Relaxed structures from a DFT study of these cases, among others:
- the reaction Ga(acac)2* + F* + Hacac(g) → Ga(acac)3* + HF(g) at a top Ga atom (originally bonded to 5 F) on amorphous GaF3
- the reaction Ga(acac)3* → Ga vacancy + Ga(acac)3(g) at a top Ga atom (originally bonded to 5 F) on amorphous GaF3
- the reaction Ga* + 3 F* → Ga vacancy + GaF3(g) at a top Ga atom (originally bonded to 5 F) on amorphous GaF3
- the reaction Ga* + 3 F* + 3 Hacac(g) → Ga vacancy + Ga(acac)3(g) + 3 HF(g) at a top Ga atom (originally bonded to 5 F) on amorphous GaF3
- the vacancy left by removing a top Ga atom (originally bonded to 5 F) and 3 F on amorphous GaF3
- the reaction Ga(acac)2* + F* + Sn(acac)2(g) → Ga(acac)3* + SnF(acac)(g) at a top Ga atom (originally bonded to 5 F) on amorphous GaF3
- the reaction Ga* + 3 F* + 3 Sn(acac)2(g) → Ga vacancy + Ga(acac)3(g) + 3 SnF(acac)(g) at a top Ga atom (originally bonded to 5 F) on amorphous GaF3
- a top Ga atom (originally bonded to 5 F) carrying 2 acac (the surface has 2 F fewer) on amorphous GaF3

They can include metastable forms and reference structures, such as a clean host or a free molecule. Learned potentials proposed many of the starting structures, and made any amorphous part.

A slab (C15F69Ga24H21O6), relaxed in r2SCAN+rVV10 with the first 37 atoms held:
135
Lattice="11.8 0 0 0 11.8 0 0 0 30" pbc="T T F"
F 5.499 10.3 6
F 2.721 4.565 6.251
F 8.123 4.655 6.911
F 0.906 1.278 6.956
F 5.497 5.391 7.026
F 10.036 0.454 7.3
F 3.39 7.111 7.346
F 7.75 7.463 7.412
Ga 3.699 5.171 7.524
F 10.577 3.028 7.555
Ga 5.578 10.918 7.602
F 7.37 11.511 7.599
F 5.22 0.968 7.843
Ga 7.06 5.948 7.872
F 0.721 6.88 7.936
F 3.733 10.646 8.024
Ga 11.488 1.407 8.189
F 8.195 2.291 8.338
F 4.308 3.477 8.263
Ga 9.163 3.945 8.331
F 10.085 5.64 8.307
F 1.759 9.291 8.547
Ga 8.721 0.465 8.625
Ga 2.305 7.481 8.839
F 2.752 1.047 8.898
F 10.232 8.165 8.928
F 5.935 9.578 8.884
F 2.911 5.622 9.138
F 5.808 6.727 9.138
F 9.158 10.447 9.086
Ga 2.246 11.035 9.052
F 0.512 11.544 9.05
Ga 4.396 1.905 9.258
F 7.716 4.903 9.253
Ga 11.276 6.661 9.362
F 0.51 2.511 9.515
F 10.194 1.097 9.606
F 3.771 8.167 9.832
F 0.261 5.059 9.882
F 9.888 3.644 10.034
F 6.019 2.438 10.061
F 1.028 7.475 10.224
Ga 5.648 8.222 10.231
Ga 9.256 9.044 10.244
F 4.82 0.289 10.277
F 7.693 0.475 10.254
F 7.624 8.163 10.285
F 3.569 2.828 10.636
F 2.831 10.699 10.784
Ga 11.559 3.555 10.907
F 10.141 6.689 10.884
F 10.866 9.254 11.182
F 5.361 9.687 11.362
F 1.548 1.211 11.494
Ga 6.828 1.572 11.499
F 5.957 4.696 11.573
F 8.147 2.835 11.688
F 1.438 3.811 11.705
F 8.642 10.061 11.691
F 3.021 6.043 11.817
F 5.477 7.184 11.774
Ga 4.365 11.187 11.925
F 11.1 2.161 12.114
Ga 2.72 2.595 12.282
F 10.821 4.571 12.291
F 6.178 0.058 12.361
F 10.842 11.494 12.405
F 8.394 5.595 12.469
F 3.84 1.072 12.602
Ga 4.691 5.615 12.634
F 2.22 8.523 12.612
F 0.225 6.882 12.703
F 6.111 2.543 12.909
Ga 10.21 6.23 12.852
Ga 10.157 9.811 12.912
Ga 0.371 0.898 12.978
F 3.826 3.89 13.038
Ga 7.305 4.147 12.953
F 9.548 8.012 12.97
F 1.554 11.241 13.214
Ga 1.996 6.72 13.348
F 3.831 10.325 13.438
F 1.647 2.149 13.738
H 6.881 9.343 13.658
F 6.042 5.237 13.909
F 11.716 9.428 13.902
F 3.898 6.689 13.952
Ga 1.802 9.621 14.075
F 1.666 5.206 14.183
F 8.201 3.542 14.336
H 7.704 7.946 14.342
O 9.179 10.369 14.36
F 10.17 6.008 14.594
C 7.273 8.921 14.586
F 11.559 0.715 14.716
F 1.795 7.911 14.888
C 8.347 9.79 15.149
H 6.472 8.757 15.301
H 3.9 8.688 15.495
H 3.703 2.582 15.556
H 4.658 10.274 15.589
H 3.024 4.228 15.705
O 1.895 10.432 15.816
H 9.378 3.894 16.115
C 3.095 3.247 16.168
C 4.1 9.529 16.161
H 0.759 4.522 16.262
C 1.744 2.654 16.385
O 1.735 1.365 16.497
C 0.624 3.477 16.497
C 8.439 10.016 16.523
O 10.589 10.904 16.466
Ga 0.119 0.416 16.634
C 2.846 10.161 16.663
C 11.147 3.066 16.879
C 10.035 4.042 16.98
H 10.382 5.07 16.952
H 4.718 9.178 16.984
H 3.592 3.343 17.139
C 9.526 10.656 17.129
O 10.829 1.841 17.167
H 7.632 9.671 17.154
H 9.45 3.842 17.88
C 2.786 10.449 18.022
O 0.664 11.491 18.332
H 3.653 10.142 18.587
C 9.457 11.011 18.581
H 9.635 0.283 18.692
C 1.753 11.018 18.776
H 8.492 10.755 19.011
H 10.255 10.501 19.123
C 1.904 11.087 20.267
H 1.953 0.338 20.562
H 2.788 10.569 20.628
H 1.012 10.668 20.736

A slab (C15F69Ga24H21O6), relaxed in r2SCAN+rVV10 with the first 37 atoms held:
135
Lattice="11.8 0 0 0 11.8 0 0 0 30" pbc="T T F"
F 5.499 10.3 6
F 2.721 4.565 6.251
F 8.123 4.655 6.911
F 0.906 1.278 6.956
F 5.497 5.391 7.026
F 10.036 0.454 7.3
F 3.39 7.111 7.346
F 7.75 7.463 7.412
Ga 3.699 5.171 7.524
F 10.577 3.028 7.555
Ga 5.578 10.918 7.602
F 7.37 11.511 7.599
F 5.22 0.968 7.843
Ga 7.06 5.948 7.872
F 0.721 6.88 7.936
F 3.733 10.646 8.024
Ga 11.488 1.407 8.189
F 8.195 2.291 8.338
F 4.308 3.477 8.263
Ga 9.163 3.945 8.331
F 10.085 5.64 8.307
F 1.759 9.291 8.547
Ga 8.721 0.465 8.625
Ga 2.305 7.481 8.839
F 2.752 1.047 8.898
F 10.232 8.165 8.928
F 5.935 9.578 8.884
F 2.911 5.622 9.138
F 5.808 6.727 9.138
F 9.158 10.447 9.086
Ga 2.246 11.035 9.052
F 0.512 11.544 9.05
Ga 4.396 1.905 9.258
F 7.716 4.903 9.253
Ga 11.276 6.661 9.362
F 0.51 2.511 9.515
F 10.194 1.097 9.606
F 3.774 8.165 9.836
F 0.259 5.062 9.911
F 9.879 3.645 10.026
F 6.001 2.427 10.097
F 4.818 0.256 10.231
F 1.043 7.478 10.225
Ga 5.663 8.221 10.232
F 7.694 0.486 10.253
F 7.636 8.233 10.337
Ga 9.306 9.077 10.285
F 3.525 2.763 10.659
F 2.804 10.709 10.797
Ga 11.54 3.536 10.911
F 10.114 6.658 10.854
F 10.918 9.24 11.2
F 5.33 9.672 11.371
Ga 6.862 1.58 11.518
F 5.988 4.649 11.578
F 1.533 1.115 11.721
F 8.177 2.839 11.705
F 1.422 3.784 11.734
F 3.056 5.921 11.695
F 8.757 10.158 11.717
F 5.468 7.153 11.758
Ga 4.392 11.217 11.88
F 11.075 2.119 12.044
F 6.186 0.046 12.327
Ga 2.697 2.55 12.341
F 10.775 4.527 12.298
F 8.379 5.596 12.466
F 0.248 6.764 12.545
F 11.051 11.417 12.533
F 3.884 1.074 12.618
Ga 4.739 5.566 12.624
Ga 10.188 6.213 12.813
F 2.219 8.346 12.795
F 9.562 8.004 12.901
F 6.161 2.523 12.955
F 3.811 3.877 13.049
Ga 7.343 4.13 12.995
Ga 10.222 9.788 13.001
Ga 1.992 6.506 13.133
H 7.214 9.118 13.073
Ga 0.286 1.038 13.222
F 3.685 10.352 13.329
F 1.63 2.293 13.844
F 0.077 9.304 13.832
F 6.061 5.222 13.917
F 3.818 6.589 13.876
F 1.499 11.505 13.937
Ga 1.917 9.743 14.005
C 7.152 9.134 14.16
F 8.257 3.574 14.377
F 1.554 5.363 14.361
H 7.539 8.174 14.513
H 6.111 9.227 14.463
O 9.272 10.268 14.481
F 10.256 6.081 14.554
F 11.092 1.234 14.696
C 7.987 10.233 14.737
F 2.486 9.049 15.482
C 7.404 11.171 15.561
H 3.073 3.221 15.736
H 6.328 11.14 15.667
H 7.539 2.377 16.241
H 10.873 8.641 16.168
C 8.12 0.364 16.287
O 9.361 0.249 16.419
H 8.915 4.998 16.418
O 0.992 1.921 16.713
C 2.667 3.561 16.69
H 0.756 8.611 16.681
O 11.772 11.124 16.65
Ga 11.059 1.134 16.799
O 10.131 2.796 16.824
C 1.22 3.186 16.757
H 2.818 4.634 16.773
C 7.384 1.512 16.894
C 10.674 3.949 16.929
C 0.25 4.18 16.877
H 0.587 5.205 16.897
H 6.317 1.312 16.973
C 11.538 8.801 17.021
H 10.185 6.04 17.093
C 9.711 5.065 17.159
H 3.21 3.04 17.481
C 11.408 10.218 17.479
H 11.28 8.098 17.81
H 7.81 1.769 17.862
H 9.268 4.931 18.15
O 10.923 1.022 18.726
C 10.914 10.457 18.768
C 10.754 11.717 19.344
H 10.687 9.596 19.379
C 10.356 0.046 20.782
H 9.407 0.582 20.843
H 11.098 0.655 21.301
H 10.263 10.883 21.277

A slab (C15F69Ga24H21O6), relaxed in r2SCAN+rVV10 with the first 37 atoms held:
135
Lattice="11.8 0 0 0 11.8 0 0 0 30" pbc="T T F"
F 5.499 10.3 6
F 2.721 4.565 6.251
F 8.123 4.655 6.911
F 0.906 1.278 6.956
F 5.497 5.391 7.026
F 10.036 0.454 7.3
F 3.39 7.111 7.346
F 7.75 7.463 7.412
Ga 3.699 5.171 7.524
F 10.577 3.028 7.555
Ga 5.578 10.918 7.602
F 7.37 11.511 7.599
F 5.22 0.968 7.843
Ga 7.06 5.948 7.872
F 0.721 6.88 7.936
F 3.733 10.646 8.024
Ga 11.488 1.407 8.189
F 8.195 2.291 8.338
F 4.308 3.477 8.263
Ga 9.163 3.945 8.331
F 10.085 5.64 8.307
F 1.759 9.291 8.547
Ga 8.721 0.465 8.625
Ga 2.305 7.481 8.839
F 2.752 1.047 8.898
F 10.232 8.165 8.928
F 5.935 9.578 8.884
F 2.911 5.622 9.138
F 5.808 6.727 9.138
F 9.158 10.447 9.086
Ga 2.246 11.035 9.052
F 0.512 11.544 9.05
Ga 4.396 1.905 9.258
F 7.716 4.903 9.253
Ga 11.276 6.661 9.362
F 0.51 2.511 9.515
F 10.194 1.097 9.606
F 3.761 8.167 9.825
F 0.246 5.069 9.902
F 9.9 3.642 10.018
F 6.026 2.312 10.118
F 4.712 0.215 10.21
F 7.73 0.435 10.249
F 1.016 7.48 10.219
Ga 5.633 8.229 10.228
Ga 9.259 9.053 10.249
F 7.62 8.197 10.316
F 3.545 2.827 10.627
F 2.732 10.688 10.815
Ga 11.551 3.545 10.91
F 10.102 6.731 10.894
F 10.887 9.253 11.16
F 5.309 9.675 11.348
F 5.894 4.756 11.479
F 1.484 1.224 11.563
Ga 7.006 1.524 11.573
F 8.123 3.042 11.594
F 1.42 3.818 11.702
F 2.955 6.032 11.793
F 5.429 7.2 11.777
F 8.701 10.05 11.77
Ga 4.307 11.193 11.884
F 11.054 2.185 12.127
F 6.057 0.052 12.284
Ga 2.695 2.591 12.272
F 10.776 4.588 12.272
F 10.869 11.513 12.437
F 8.376 5.642 12.546
F 3.78 1.067 12.609
Ga 4.619 5.612 12.567
F 2.253 8.482 12.597
F 0.209 6.895 12.663
F 6.077 2.61 12.774
Ga 7.238 4.189 12.83
Ga 10.219 6.26 12.83
F 8.287 0.804 12.921
Ga 10.264 9.818 12.898
F 3.814 3.885 13.028
Ga 0.325 0.978 13.093
F 9.574 8.057 13.071
Ga 1.953 6.692 13.379
F 3.788 10.304 13.399
F 1.516 11.363 13.434
F 1.631 2.242 13.778
F 6.023 5.266 13.832
F 0.026 9.428 13.807
F 3.859 6.618 13.942
Ga 1.978 9.623 14.059
F 1.601 5.156 14.16
O 8.026 3.467 14.387
Ga 7.703 0.071 14.48
O 9.237 10.337 14.482
O 6.571 10.374 14.499
F 10.239 6.035 14.582
H 5.137 8.17 14.701
O 11.183 0.969 14.755
O 6.155 1.084 14.854
F 1.769 7.872 14.864
H 3.724 2.137 15.358
C 6.677 9.436 15.358
H 10.686 8.05 15.519
C 9.13 9.495 15.507
C 7.588 3.715 15.578
C 5.446 8.66 15.627
H 1.85 0.66 15.721
C 5.777 1.962 15.694
F 2.306 10.263 15.678
H 8.104 5.762 15.767
O 8.657 0.796 15.856
H 4.627 9.334 15.896
C 11.568 0.996 15.972
C 7.894 9.125 15.995
H 1.394 2.325 16.093
C 10.358 8.917 16.105
H 11.172 9.64 16.125
C 4.372 1.783 16.166
C 6.519 3.051 16.174
H 4.146 0.725 16.312
C 1.185 1.276 16.322
H 9.329 4.665 16.303
C 8.25 4.828 16.316
H 5.59 7.9 16.391
H 7.876 8.41 16.805
C 9.3 0.626 16.951
C 10.672 0.766 17.039
H 4.144 2.366 17.056
H 6.121 3.523 17.063
H 10.142 8.562 17.112
H 7.882 4.924 17.336
H 1.375 1.088 17.376
H 11.107 0.721 18.027
H 7.879 11.259 18.014
C 8.473 0.363 18.17
H 7.769 1.19 18.296
H 9.074 0.251 19.07

A slab (C15F69Ga24H21O6), relaxed in r2SCAN+rVV10 with the first 37 atoms held:
135
Lattice="11.8 0 0 0 11.8 0 0 0 30" pbc="T T F"
F 5.499 10.3 6
F 2.721 4.565 6.251
F 8.123 4.655 6.911
F 0.906 1.278 6.956
F 5.497 5.391 7.026
F 10.036 0.454 7.3
F 3.39 7.111 7.346
F 7.75 7.463 7.412
Ga 3.699 5.171 7.524
F 10.577 3.028 7.555
Ga 5.578 10.918 7.602
F 7.37 11.511 7.599
F 5.22 0.968 7.843
Ga 7.06 5.948 7.872
F 0.721 6.88 7.936
F 3.733 10.646 8.024
Ga 11.488 1.407 8.189
F 8.195 2.291 8.338
F 4.308 3.477 8.263
Ga 9.163 3.945 8.331
F 10.085 5.64 8.307
F 1.759 9.291 8.547
Ga 8.721 0.465 8.625
Ga 2.305 7.481 8.839
F 2.752 1.047 8.898
F 10.232 8.165 8.928
F 5.935 9.578 8.884
F 2.911 5.622 9.138
F 5.808 6.727 9.138
F 9.158 10.447 9.086
Ga 2.246 11.035 9.052
F 0.512 11.544 9.05
Ga 4.396 1.905 9.258
F 7.716 4.903 9.253
Ga 11.276 6.661 9.362
F 0.51 2.511 9.515
F 10.194 1.097 9.606
F 3.768 8.168 9.83
F 0.263 5.06 9.947
F 9.922 3.637 10.016
F 4.716 0.164 10.172
F 5.951 2.269 10.187
F 1.01 7.479 10.222
Ga 5.655 8.244 10.206
F 7.744 0.463 10.3
F 7.631 8.146 10.251
Ga 9.24 9.064 10.254
F 3.434 2.763 10.669
F 10.147 6.64 10.849
F 2.699 10.715 10.799
Ga 11.554 3.524 10.92
F 10.809 9.387 11.193
F 5.357 9.696 11.34
F 7.992 3.084 11.354
F 5.664 4.806 11.362
Ga 7.037 1.496 11.692
F 8.533 10.043 11.708
F 1.423 3.786 11.765
F 2.909 6.106 11.825
F 5.48 7.26 11.776
Ga 4.308 11.189 11.834
F 11.445 1.916 11.921
F 8.276 5.682 12.173
F 10.715 4.446 12.331
F 5.969 0.118 12.385
Ga 2.748 2.719 12.43
F 3.546 1.049 12.49
Ga 7.131 4.289 12.537
F 2.045 8.572 12.496
Ga 4.583 5.77 12.59
Ga 10.096 6.191 12.75
F 10.413 11.603 12.747
F 6.05 2.703 12.77
F 0.116 6.765 12.778
F 9.455 7.98 12.798
F 1.19 11.426 12.933
Ga 10.014 9.786 12.963
F 3.827 3.986 13.142
F 8.237 1.186 13.155
F 3.658 10.348 13.288
Ga 1.926 6.862 13.398
Ga 11.689 0.935 13.543
H 7.01 8.671 13.459
F 1.531 2.082 13.709
F 6.056 5.334 13.708
F 11.641 9.383 13.762
F 8.24 3.676 13.904
F 3.876 6.843 13.915
Ga 1.737 9.822 13.892
F 1.761 5.288 14.204
F 9.721 6.041 14.469
C 7.193 8.529 14.526
O 9.033 10.087 14.499
O 10.592 2.238 14.562
H 7.794 7.62 14.618
F 1.735 8.076 14.818
H 4.139 1.573 14.934
Ga 8.47 2.031 14.911
H 6.242 8.402 15.039
C 7.954 9.696 15.055
O 11.63 11.671 15.125
O 6.577 1.756 15.205
H 0.359 4.425 15.258
F 2.228 10.592 15.396
H 3.739 3.185 15.625
H 10.463 4.601 15.621
C 4.346 2.285 15.731
C 11.226 2.623 15.696
C 5.807 2.606 15.764
O 8.877 0.474 15.906
C 11.358 4.064 15.918
C 7.512 10.377 16.201
C 11.714 0.315 16.309
O 8.577 3.235 16.405
C 6.261 3.755 16.428
C 11.72 1.697 16.579
C 8.004 11.616 16.594
H 4.067 1.806 16.674
C 7.602 4.022 16.701
H 8.556 5.89 16.67
H 5.522 4.467 16.767
H 6.694 9.949 16.762
H 11.631 4.287 16.948
H 0.924 10.514 17.221
H 10.972 10.411 17.274
C 8.003 5.282 17.393
C 0.015 11.097 17.384
H 0.272 2.043 17.54
H 7.228 1.452 17.738
H 7.149 5.846 17.763
C 7.549 0.421 17.886
H 8.689 5.054 18.211
H 0.011 11.543 18.376
H 6.755 11.645 18.356
H 8.41 0.46 18.561

A slab (C15F69Ga24H21O6), relaxed in r2SCAN+rVV10 with the first 37 atoms held:
135
Lattice="11.8 0 0 0 11.8 0 0 0 30" pbc="T T F"
F 5.499 10.3 6
F 2.721 4.565 6.251
F 8.123 4.655 6.911
F 0.906 1.278 6.956
F 5.497 5.391 7.026
F 10.036 0.454 7.3
F 3.39 7.111 7.346
F 7.75 7.463 7.412
Ga 3.699 5.171 7.524
F 10.577 3.028 7.555
Ga 5.578 10.918 7.602
F 7.37 11.511 7.599
F 5.22 0.968 7.843
Ga 7.06 5.948 7.872
F 0.721 6.88 7.936
F 3.733 10.646 8.024
Ga 11.488 1.407 8.189
F 8.195 2.291 8.338
F 4.308 3.477 8.263
Ga 9.163 3.945 8.331
F 10.085 5.64 8.307
F 1.759 9.291 8.547
Ga 8.721 0.465 8.625
Ga 2.305 7.481 8.839
F 2.752 1.047 8.898
F 10.232 8.165 8.928
F 5.935 9.578 8.884
F 2.911 5.622 9.138
F 5.808 6.727 9.138
F 9.158 10.447 9.086
Ga 2.246 11.035 9.052
F 0.512 11.544 9.05
Ga 4.396 1.905 9.258
F 7.716 4.903 9.253
Ga 11.276 6.661 9.362
F 0.51 2.511 9.515
F 10.194 1.097 9.606
F 3.765 8.151 9.83
F 0.257 5.063 9.937
F 9.912 3.66 10.011
F 4.758 0.175 10.17
F 5.983 2.258 10.181
F 1.004 7.483 10.217
Ga 5.637 8.235 10.214
Ga 9.232 9.056 10.248
F 7.768 0.445 10.311
F 7.615 8.15 10.271
F 3.505 2.863 10.602
F 2.829 10.621 10.743
Ga 11.552 3.521 10.921
F 10.175 6.689 10.895
F 10.767 9.346 11.243
F 5.722 4.767 11.337
F 8.038 3.028 11.408
F 5.283 9.638 11.41
F 1.556 1.247 11.571
Ga 7.009 1.467 11.676
F 8.516 10.024 11.73
F 1.364 3.821 11.832
F 5.44 7.195 11.755
Ga 4.323 11.206 11.838
F 2.861 6.048 11.868
F 11.083 2.027 11.959
Ga 2.708 2.593 12.268
F 10.712 4.493 12.317
F 8.304 5.664 12.268
F 0.9 10.914 12.273
F 2.069 8.443 12.392
F 6.064 11.79 12.352
F 3.878 1.102 12.532
Ga 7.158 4.261 12.534
Ga 4.564 5.664 12.55
F 6.062 2.677 12.778
Ga 10.149 6.191 12.815
F 0.174 6.776 12.857
F 9.441 7.942 12.914
F 10.451 11.573 12.933
F 3.77 3.95 13.036
Ga 9.955 9.779 12.997
Ga 0.281 0.825 13.064
F 8.083 1.153 13.279
F 3.448 10.454 13.317
Ga 1.987 6.851 13.45
Ga 1.578 9.804 13.585
F 6.033 5.262 13.701
H 7.03 8.334 13.726
F 1.796 2.095 13.795
F 3.909 6.791 13.902
F 11.531 9.282 13.876
F 8.19 3.608 13.98
O 11.201 1.741 14.541
F 9.885 5.904 14.545
O 8.923 10.066 14.521
F 1.731 5.515 14.573
O 1.139 11.417 14.597
C 7.319 8.284 14.778
F 1.943 8.4 14.775
H 8.035 7.461 14.858
Ga 7.989 1.997 14.982
C 7.964 9.566 15.182
O 6.142 1.987 15.37
H 3.704 2.155 15.356
H 6.438 8.069 15.38
C 11.766 2.038 15.64
H 3.681 3.918 15.558
C 1.413 0.03 15.815
O 8.61 0.472 15.847
H 10.622 3.838 15.772
H 0.563 4.017 15.781
C 5.575 2.994 15.941
C 4.083 2.981 15.952
H 3.346 10.994 16.011
C 11.535 3.404 16.168
C 0.859 1.173 16.329
C 7.52 10.251 16.335
O 8.452 3.142 16.445
C 6.263 4.042 16.563
H 2.056 9.978 16.637
C 2.403 11.012 16.566
C 7.868 11.558 16.634
H 8.897 5.755 16.692
C 7.641 4.082 16.779
H 5.67 4.873 16.918
H 3.725 2.887 16.981
H 6.826 9.743 16.991
H 1.201 1.492 17.303
H 11.556 3.443 17.257
C 8.279 5.254 17.445
H 2.576 11.409 17.563
H 6.801 1.273 17.709
H 7.551 5.954 17.849
C 7.403 0.387 17.913
H 8.95 4.91 18.234
H 8.282 0.729 18.465
H 6.832 11.493 18.526
